Relaxed surfaces of Pt2Al (Pnma)

Miller indices refer to the conventional cell with roughly a = 5.4 Å, b = 4.1 Å, c = 7.9 Å. A slab's termination, or an adsorbate's site, needn't be the most stable one. Unless it was free, the lattice is the bulk crystal's, which may come from another functional.

A (001) slab (4 Al and 8 Pt atoms), relaxed in RPBE:
12
Lattice="4.1324 0 0 0 5.4949 0 0 0 21.1486" pbc="T T F"
Pt 1.033 0.909 7.362
Al 1.033 3.84 7.525
Pt 3.099 2.511 8.185
Pt 3.099 5.174 8.71
Al 1.033 0.931 9.841
Pt 1.033 3.643 10.108
Pt 3.099 1.852 11.041
Al 3.099 4.564 11.307
Pt 1.033 0.321 12.438
Pt 1.033 2.984 12.964
Al 3.099 1.655 13.624
Pt 3.099 4.585 13.786

A (001) slab with H added as an adsorbate (8 Al, 1 H and 16 Pt atoms), relaxed in RPBE with the first 12 atoms held:
25
Lattice="4.1324 5.4949 0 -4.1324 5.4949 0 0 0 21.1486" pbc="T T F"
Pt -3.099 6.404 6.112
Pt 1.033 6.404 6.112
Al 1.033 3.84 6.275
Al 1.033 9.335 6.275
Pt -1.033 2.511 6.935
Pt -1.033 8.006 6.935
Pt -1.033 5.174 7.46
Pt 3.099 5.174 7.46
Al -3.099 6.426 8.591
Al 1.033 6.426 8.591
Pt 1.033 3.643 8.858
Pt 1.033 9.138 8.858
Pt -1.024 1.86 9.807
Pt -1.037 7.338 9.794
Al 3.099 4.545 10.054
Al -1.044 4.557 10.05
Pt 1.029 5.794 11.149
Pt -3.135 5.813 11.187
Pt 1.02 8.461 11.704
Pt 0.994 2.954 11.848
Al -1.086 1.612 12.379
Al -1.018 7.115 12.352
Pt -1.091 4.608 12.533
Pt 3.106 4.582 12.567
H 1.58 3.831 13.217

A (001) slab with H added as an adsorbate (8 Al, 1 H and 16 Pt atoms), relaxed in RPBE with the first 12 atoms held:
25
Lattice="4.1324 5.4949 0 -4.1324 5.4949 0 0 0 21.1486" pbc="T T F"
Pt -3.099 6.404 6.112
Pt 1.033 6.404 6.112
Al 1.033 3.84 6.275
Al 1.033 9.335 6.275
Pt -1.033 2.511 6.935
Pt -1.033 8.006 6.935
Pt -1.033 5.174 7.46
Pt 3.099 5.174 7.46
Al -3.099 6.426 8.591
Al 1.033 6.426 8.591
Pt 1.033 3.643 8.858
Pt 1.033 9.138 8.858
Pt -1.044 1.848 9.804
Pt -1.022 7.343 9.804
Al -1.025 4.546 10.055
Al 3.091 4.546 10.055
Pt -3.099 5.802 11.128
Pt 1.033 5.798 11.201
Pt 1.033 2.972 11.718
Pt 1.033 8.434 11.84
Al -0.997 1.62 12.373
Al -1.069 7.115 12.373
Pt -1.03 4.599 12.551
Pt 3.096 4.599 12.551
H 1.033 9.511 13.126
